Relaxed structures from a DFT study of Nb on W's site at the 1/2⟨111⟩ edge dislocation in W (Im-3m)

They can include metastable forms and reference structures, such as a clean host or a free molecule. Learned potentials proposed many of the starting structures, and made any amorphous part.

The defect in the dipole's cell (NbW608), relaxed in PBEsol with the first 427 atoms held:
609
Lattice="39.8148 0 0 0.4843 31.2347 -2.5757 0 0 7.7272" pbc="T T T"
W 0.711 15.689 -1.291
W 3.355 15.82 -1.294
W 16.659 15.759 -1.286
W 6.01 15.929 -1.294
W 14.012 15.882 -1.284
W 8.679 15.984 -1.291
W 11.351 15.967 -1.287
W 0.592 20.234 -1.29
W 3.272 20.339 -1.292
W 16.762 20.297 -1.286
W 5.967 20.417 -1.292
W 11.377 20.444 -1.288
W 14.076 20.389 -1.286
W 8.672 20.455 -1.29
W 0.388 24.712 -1.285
W 3.152 24.807 -1.289
W 16.925 24.777 -1.291
W 5.909 24.88 -1.291
W 8.663 24.918 -1.29
W 11.415 24.911 -1.289
W 14.168 24.861 -1.289
W 22.781 28.905 -1.29
W 19.92 29.047 -1.291
W 37.164 28.962 -1.287
W 40.011 29.091 -1.287
W 3.028 29.21 -1.289
W 17.08 29.177 -1.29
W 5.849 29.31 -1.29
W 14.257 29.289 -1.29
W 8.653 29.368 -1.291
W 11.45 29.361 -1.29
W 5.374 9.097 -0.057
W 7.901 9.272 -0.063
W 0.574 0.068 -0.001
W 17.627 0.074 -0.002
W 3.426 0.197 -0.001
W 14.772 0.211 -0.003
W 6.273 0.311 -0.003
W 11.928 0.324 0
W 9.102 0.365 -0.002
W 26.237 4.12 -0.001
W 29.012 4.095 0
W 31.789 4.123 0.001
W 23.455 4.192 0
W 34.573 4.195 0
W 20.657 4.295 0.002
W 37.372 4.295 -0.003
W 0.37 4.408 -0.006
W 17.84 4.415 0.005
W 3.21 4.536 -0.01
W 14.991 4.553 0.006
W 6.105 4.687 -0.01
W 12.079 4.715 -0.001
W 9.093 4.819 0
W 23.569 8.638 -0.002
W 26.292 8.576 -0.002
W 29.019 8.553 -0.001
W 31.748 8.574 0.001
W 34.474 8.634 0.002
W 20.855 8.729 0.001
W 37.193 8.722 -0.002
W 18.154 8.838 0.008
W 39.901 8.827 -0.008
W 2.76 8.949 -0.023
W 15.489 8.968 0.026
W 10.375 9.293 0.041
W 18.364 13.384 -0.001
W 39.701 13.363 0
W 2.523 13.502 -0.004
W 15.731 13.528 0.002
W 5.157 13.643 -0.005
W 7.801 13.742 -0.004
W 13.098 13.666 0.002
W 10.452 13.753 0
W 2.43 18.047 -0.005
W 5.097 18.148 -0.005
W 15.82 18.071 0.002
W 7.779 18.21 -0.003
W 10.468 18.217 0
W 13.151 18.166 0.002
W 2.308 22.552 -0.002
W 5.031 22.632 -0.004
W 15.933 22.578 -0.001
W 7.758 22.681 -0.003
W 10.486 22.687 -0.001
W 13.212 22.651 0
W 18.875 26.91 -0.005
W 39.164 26.873 0.003
W 2.158 26.983 0
W 16.072 27.02 -0.002
W 4.952 27.076 -0.002
W 7.733 27.134 -0.003
W 10.508 27.145 -0.002
W 13.285 27.104 -0.001
W 27.611 30.897 -0.001
W 30.434 30.887 0.001
W 24.773 30.992 0
W 33.269 30.965 0
W 21.919 31.124 0
W 36.119 31.087 -0.002
W 38.972 31.217 -0.001
W 12.895 9.13 0.063
W 7.845 6.914 1.249
W 25.276 1.925 1.288
W 28.078 1.872 1.288
W 30.875 1.887 1.288
W 22.458 2.027 1.288
W 33.685 1.962 1.288
W 36.509 2.071 1.286
W 19.623 2.152 1.289
W 39.346 2.193 1.285
W 2.385 2.325 1.284
W 16.77 2.29 1.288
W 13.895 2.44 1.286
W 5.261 2.468 1.286
W 8.141 2.579 1.282
W 11.014 2.568 1.288
W 28.098 6.325 1.287
W 30.85 6.332 1.288
W 22.591 6.436 1.289
W 25.346 6.362 1.287
W 33.605 6.383 1.288
W 19.829 6.534 1.292
W 36.365 6.465 1.286
W 17.058 6.646 1.3
W 39.13 6.564 1.281
W 2.091 6.674 1.271
W 4.908 6.789 1.259
W 14.248 6.765 1.31
W 11.331 6.902 1.325
W 36.219 10.936 1.29
W 20.054 11.022 1.287
W 38.894 11.047 1.287
W 17.401 11.149 1.293
W 1.731 11.175 1.279
W 4.355 11.326 1.27
W 14.775 11.3 1.302
W 6.958 11.479 1.267
W 9.565 11.543 1.288
W 12.173 11.461 1.306
W 1.592 15.734 1.284
W 17.539 15.714 1.289
W 14.896 15.844 1.292
W 4.239 15.86 1.281
W 12.24 15.945 1.29
W 6.899 15.955 1.283
W 9.57 15.986 1.287
W 1.483 20.271 1.284
W 17.653 20.261 1.288
W 4.169 20.369 1.283
W 6.868 20.435 1.285
W 12.278 20.431 1.289
W 14.973 20.361 1.29
W 9.574 20.457 1.287
W 1.309 24.746 1.289
W 17.845 24.745 1.283
W 4.072 24.835 1.286
W 15.086 24.836 1.286
W 6.828 24.898 1.285
W 9.58 24.921 1.286
W 12.332 24.899 1.287
W 35.253 28.87 1.289
W 20.871 29.001 1.285
W 38.115 29.006 1.289
W 1.141 29.131 1.288
W 18.025 29.135 1.285
W 3.97 29.246 1.286
W 6.786 29.336 1.285
W 12.383 29.343 1.285
W 15.196 29.255 1.286
W 9.586 29.374 1.285
W 3.644 8.994 2.544
W 6.228 9.16 2.504
W 8.746 9.3 2.54
W 18.579 0.028 2.575
W 1.525 0.112 2.575
W 4.377 0.238 2.574
W 15.724 0.166 2.573
W 7.218 0.338 2.571
W 12.874 0.291 2.574
W 10.042 0.362 2.574
W 27.163 4.106 2.575
W 29.937 4.099 2.576
W 32.716 4.143 2.576
W 24.384 4.164 2.575
W 35.505 4.226 2.575
W 21.591 4.258 2.577
W 38.308 4.331 2.572
W 1.313 4.449 2.568
W 18.781 4.373 2.579
W 15.946 4.505 2.583
W 4.167 4.583 2.566
W 7.089 4.737 2.574
W 13.058 4.661 2.581
W 10.076 4.81 2.566
W 24.476 8.614 2.573
W 27.2 8.563 2.574
W 29.928 8.555 2.576
W 32.656 8.59 2.577
W 21.758 8.696 2.575
W 35.381 8.661 2.577
W 19.052 8.8 2.581
W 38.098 8.755 2.572
W 0.982 8.865 2.564
W 16.375 8.921 2.593
W 13.754 9.07 2.625
W 11.222 9.255 2.642
W 19.244 13.339 2.574
W 37.936 13.276 2.577
W 0.766 13.408 2.574
W 16.608 13.479 2.577
W 3.401 13.55 2.571
W 13.976 13.623 2.578
W 6.037 13.683 2.571
W 11.336 13.732 2.577
W 8.685 13.758 2.573
W 0.66 17.966 2.572
W 16.705 18.033 2.577
W 3.317 18.084 2.57
W 14.043 18.138 2.578
W 5.99 18.174 2.571
W 8.675 18.219 2.573
W 11.364 18.205 2.576
W 0.498 22.487 2.577
W 16.838 22.548 2.574
W 3.215 22.581 2.572
W 14.12 22.63 2.576
W 5.939 22.653 2.572
W 8.667 22.688 2.573
W 11.395 22.68 2.575
W 19.814 26.871 2.57
W 40.102 26.911 2.577
W 3.09 27.016 2.574
W 17.005 26.986 2.572
W 5.88 27.1 2.573
W 8.658 27.144 2.573
W 11.433 27.137 2.574
W 14.212 27.08 2.574
W 28.553 30.881 2.576
W 31.377 30.904 2.578
W 25.72 30.953 2.575
W 34.218 31.004 2.575
W 22.871 31.078 2.576
W 37.07 31.13 2.574
W 20.015 31.216 2.575
W 3.022 6.712 3.841
W 5.87 6.835 3.829
W 5.223 11.382 3.842
W 7.826 11.514 3.846
W 26.212 1.9 3.864
W 29.01 1.869 3.864
W 31.81 1.906 3.864
W 23.399 1.989 3.863
W 34.625 1.996 3.863
W 20.57 2.109 3.864
W 37.454 2.111 3.861
W 0.48 2.236 3.86
W 17.724 2.243 3.864
W 3.342 2.372 3.86
W 14.856 2.39 3.862
W 6.223 2.512 3.862
W 11.973 2.532 3.86
W 9.099 2.584 3.859
W 26.263 6.345 3.862
W 29.015 6.322 3.863
W 31.768 6.345 3.864
W 23.51 6.408 3.863
W 34.524 6.407 3.863
W 20.75 6.499 3.866
W 37.286 6.497 3.86
W 0.238 6.599 3.854
W 17.984 6.607 3.872
W 15.193 6.724 3.884
W 8.96 6.919 3.85
W 12.319 6.864 3.899
W 20.943 10.983 3.861
W 37.113 10.971 3.865
W 18.283 11.105 3.866
W 39.78 11.088 3.86
W 2.609 11.222 3.852
W 15.648 11.246 3.874
W 13.041 11.413 3.883
W 10.437 11.53 3.874
W 39.646 15.643 3.862
W 18.419 15.668 3.863
W 2.473 15.778 3.858
W 15.778 15.802 3.867
W 5.124 15.897 3.857
W 13.127 15.916 3.867
W 7.788 15.974 3.86
W 10.46 15.981 3.864
W 2.377 20.306 3.859
W 15.868 20.331 3.865
W 5.068 20.395 3.859
W 7.77 20.447 3.861
W 13.178 20.412 3.865
W 10.476 20.453 3.863
W 18.767 24.71 3.857
W 39.28 24.678 3.868
W 2.231 24.778 3.863
W 16.005 24.808 3.861
W 4.99 24.859 3.861
W 7.746 24.911 3.861
W 10.498 24.919 3.862
W 13.25 24.882 3.862
W 36.209 28.917 3.865
W 21.824 28.954 3.861
W 39.063 29.049 3.864
W 18.971 29.092 3.86
W 2.086 29.171 3.863
W 16.137 29.217 3.861
W 4.91 29.28 3.861
W 13.319 29.319 3.861
W 7.72 29.356 3.861
W 10.518 29.371 3.861
W 16.676 0.12 5.149
W 5.325 0.277 5.149
W 13.822 0.253 5.149
W 8.161 0.356 5.148
W 36.438 4.259 5.149
W 39.246 4.369 5.146
W 2.259 4.491 5.142
W 5.133 4.634 5.141
W 11.078 4.768 5.137
W 25.384 8.593 5.149
W 39.001 8.79 5.146
W 1.873 8.905 5.135
W 4.513 9.043 5.108
W 7.064 9.223 5.073
W 20.125 13.295 5.148
W 1.645 13.455 5.149
W 4.278 13.598 5.146
W 6.918 13.717 5.147
W 1.544 18.008 5.147
W 4.206 18.118 5.146
W 6.884 18.195 5.147
W 17.742 22.515 5.148
W 4.122 22.608 5.147
W 6.848 22.669 5.148
W 17.939 26.949 5.147
W 6.806 27.119 5.148
W 9.583 27.148 5.149
W 15.141 27.052 5.149
W 39.438 0.025 5.15
W 2.475 0.155 5.151
W 10.984 0.347 5.151
W 25.311 4.14 5.151
W 28.088 4.098 5.151
W 30.863 4.108 5.152
W 22.524 4.224 5.152
W 33.644 4.167 5.151
W 19.72 4.334 5.154
W 16.896 4.459 5.158
W 14.028 4.606 5.156
W 8.095 4.783 5.159
W 28.11 8.556 5.15
W 30.838 8.562 5.152
W 33.565 8.611 5.153
W 22.663 8.666 5.15
W 36.287 8.69 5.151
W 19.952 8.763 5.154
W 17.263 8.878 5.163
W 14.616 9.017 5.187
W 12.057 9.2 5.225
W 9.556 9.3 5.156
W 38.819 13.319 5.152
W 17.486 13.431 5.151
W 14.854 13.577 5.154
W 12.218 13.703 5.154
W 9.568 13.762 5.15
W 17.589 17.992 5.153
W 14.932 18.106 5.154
W 9.572 18.221 5.15
W 12.259 18.189 5.153
W 1.403 22.52 5.151
W 15.027 22.606 5.151
W 9.577 22.69 5.15
W 12.304 22.668 5.151
W 38.225 26.834 5.155
W 1.223 26.947 5.152
W 4.022 27.047 5.15
W 12.358 27.123 5.15
W 26.667 30.92 5.15
W 29.493 30.878 5.151
W 32.322 30.931 5.152
W 23.822 31.034 5.152
W 35.168 31.045 5.15
W 20.968 31.17 5.151
W 38.021 31.173 5.15
W 27.145 1.883 6.44
W 29.943 1.875 6.44
W 32.746 1.932 6.439
W 24.338 1.955 6.439
W 35.567 2.032 6.438
W 21.515 2.067 6.44
W 18.675 2.197 6.44
W 38.399 2.151 6.436
W 1.431 2.28 6.436
W 15.814 2.339 6.439
W 4.301 2.42 6.437
W 12.933 2.49 6.436
W 7.182 2.55 6.436
W 10.057 2.582 6.439
W 27.181 6.332 6.438
W 29.933 6.325 6.439
W 24.428 6.383 6.439
W 32.686 6.362 6.44
W 35.444 6.435 6.438
W 21.671 6.467 6.441
W 38.208 6.53 6.435
W 1.163 6.636 6.426
W 18.907 6.569 6.446
W 3.961 6.749 6.413
W 6.849 6.882 6.393
W 21.835 10.947 6.436
W 38.005 11.008 6.439
W 0.849 11.131 6.433
W 19.167 11.063 6.44
W 16.523 11.196 6.447
W 3.483 11.273 6.424
W 6.089 11.435 6.417
W 8.694 11.537 6.429
W 16.128 6.685 6.456
W 13.293 6.811 6.466
W 10.273 6.922 6.451
W 13.906 11.357 6.457
W 11.304 11.501 6.455
W 19.298 15.622 -1.289
W 27.291 19.743 -1.295
W 29.906 19.706 -1.273
W 32.509 19.808 -1.271
W 24.689 19.887 -1.303
W 22.073 20.047 -1.297
W 35.114 19.968 -1.276
W 37.748 20.111 -1.284
W 19.429 20.181 -1.29
W 28.317 24.325 -1.301
W 25.301 24.434 -1.318
W 34.636 24.493 -1.263
W 22.467 24.559 -1.306
W 37.433 24.605 -1.277
W 19.689 24.674 -1.296
W 28.538 28.662 -1.289
W 31.414 28.694 -1.287
W 25.661 28.755 -1.286
W 34.295 28.822 -1.287
W 31.749 24.364 -1.241
W 26.537 22.048 -0.076
W 29.024 13.022 -0.001
W 31.713 13.046 0.002
W 23.663 13.136 -0.005
W 26.337 13.053 -0.004
W 34.391 13.123 0.003
W 37.052 13.234 0.002
W 21.007 13.252 -0.003
W 26.375 17.536 -0.002
W 29.028 17.477 -0.001
W 31.682 17.522 0.001
W 34.319 17.643 0.002
W 23.741 17.666 -0.003
W 21.11 17.812 -0.001
W 36.952 17.787 0
W 18.472 17.949 0.001
W 39.593 17.923 -0.003
W 29.039 21.948 -0.007
W 23.978 22.227 -0.036
W 34.084 22.199 0.041
W 36.724 22.336 0.014
W 21.333 22.365 -0.013
W 18.644 22.48 -0.004
W 39.41 22.451 0.004
W 27.517 26.479 0.013
W 30.501 26.463 -0.009
W 24.565 26.639 -0.007
W 33.465 26.609 0.009
W 21.699 26.785 -0.008
W 36.337 26.751 0.008
W 31.534 22.023 0.077
W 26.273 24.383 1.248
W 25.418 10.831 1.284
W 28.12 10.789 1.286
W 30.826 10.795 1.288
W 33.529 10.846 1.29
W 22.728 10.913 1.284
W 25.467 15.324 1.281
W 28.134 15.258 1.284
W 30.807 15.27 1.291
W 33.473 15.345 1.292
W 22.817 15.441 1.283
W 36.124 15.464 1.291
W 20.177 15.576 1.286
W 38.766 15.598 1.287
W 28.155 19.714 1.269
W 30.771 19.729 1.292
W 25.553 19.83 1.27
W 33.374 19.86 1.304
W 22.948 19.997 1.277
W 35.988 20.019 1.298
W 20.313 20.138 1.284
W 38.632 20.153 1.289
W 29.642 24.328 1.301
W 32.727 24.409 1.323
W 23.402 24.52 1.266
W 35.574 24.53 1.308
W 20.611 24.637 1.277
W 38.357 24.642 1.296
W 26.621 28.713 1.29
W 29.497 28.66 1.291
W 32.373 28.731 1.287
W 23.739 28.855 1.287
W 27.371 21.996 2.506
W 24.839 22.174 2.526
W 27.231 13.036 2.573
W 29.921 13.023 2.576
W 24.552 13.104 2.572
W 32.606 13.068 2.578
W 21.89 13.211 2.572
W 35.28 13.157 2.578
W 27.257 17.505 2.571
W 29.913 17.475 2.571
W 24.618 17.617 2.572
W 32.56 17.558 2.576
W 35.195 17.691 2.578
W 21.988 17.765 2.574
W 37.831 17.833 2.575
W 19.352 17.904 2.576
W 29.848 21.959 2.605
W 32.367 22.083 2.644
W 34.952 22.247 2.605
W 22.22 22.322 2.558
W 19.544 22.444 2.569
W 37.614 22.376 2.585
W 28.519 26.436 2.584
W 31.508 26.509 2.577
W 25.535 26.584 2.568
W 22.649 26.739 2.567
W 34.429 26.659 2.585
W 37.283 26.793 2.582
W 26.416 19.783 3.846
W 27.261 24.348 3.822
W 24.346 24.48 3.84
W 21.537 24.598 3.849
W 26.317 10.812 3.861
W 29.022 10.786 3.863
W 31.728 10.807 3.865
W 23.623 10.882 3.859
W 34.426 10.873 3.866
W 26.355 15.295 3.858
W 29.026 15.253 3.863
W 31.699 15.285 3.868
W 23.7 15.399 3.858
W 34.358 15.381 3.868
W 21.057 15.53 3.861
W 37.005 15.508 3.865
Nb 29.031 19.704 3.861
W 31.646 19.764 3.88
W 23.823 19.943 3.85
W 34.239 19.915 3.878
W 21.194 20.094 3.857
W 36.866 20.066 3.87
W 18.543 20.222 3.863
W 39.517 20.194 3.863
W 30.753 24.337 3.905
W 33.688 24.453 3.891
W 36.506 24.568 3.879
W 27.58 28.677 3.862
W 30.454 28.665 3.868
W 24.699 28.804 3.864
W 33.334 28.775 3.864
W 28.128 13.025 5.15
W 25.445 13.077 5.148
W 22.776 13.172 5.147
W 25.498 17.576 5.149
W 22.865 17.715 5.148
W 38.711 17.878 5.15
W 28.223 21.967 5.112
W 25.702 22.114 5.088
W 23.107 22.276 5.125
W 20.442 22.405 5.142
W 23.604 26.691 5.143
W 20.755 26.829 5.145
W 30.817 13.031 5.153
W 33.5 13.092 5.154
W 36.167 13.195 5.154
W 28.142 17.48 5.154
W 30.799 17.495 5.155
W 33.441 17.596 5.154
W 36.074 17.739 5.152
W 20.232 17.859 5.151
W 30.698 21.978 5.215
W 33.225 22.146 5.206
W 35.836 22.292 5.172
W 38.511 22.415 5.158
W 29.502 26.427 5.151
W 26.515 26.531 5.151
W 32.492 26.557 5.161
W 35.386 26.706 5.16
W 27.218 10.798 6.437
W 29.924 10.787 6.439
W 32.629 10.825 6.441
W 24.519 10.854 6.435
W 35.324 10.903 6.442
W 27.246 15.277 6.434
W 29.919 15.255 6.442
W 32.587 15.311 6.445
W 24.583 15.361 6.433
W 35.242 15.421 6.443
W 21.937 15.485 6.435
W 37.885 15.553 6.44
